Relaxed crystal structures

MnCu4In (P63mc), relaxed in r2SCAN:
{"group": "P6_3mc", "cell": {"a": 4.91, "c": 7.886}, "sites": [["Mn", "2b", "1/3", "2/3", 0], ["Cu", "2a", 0, 0, 0.0642], ["Cu", "6c", 0.1694, 0.8306, 0.3143], ["In", "2b", "1/3", "2/3", 0.6263]]}
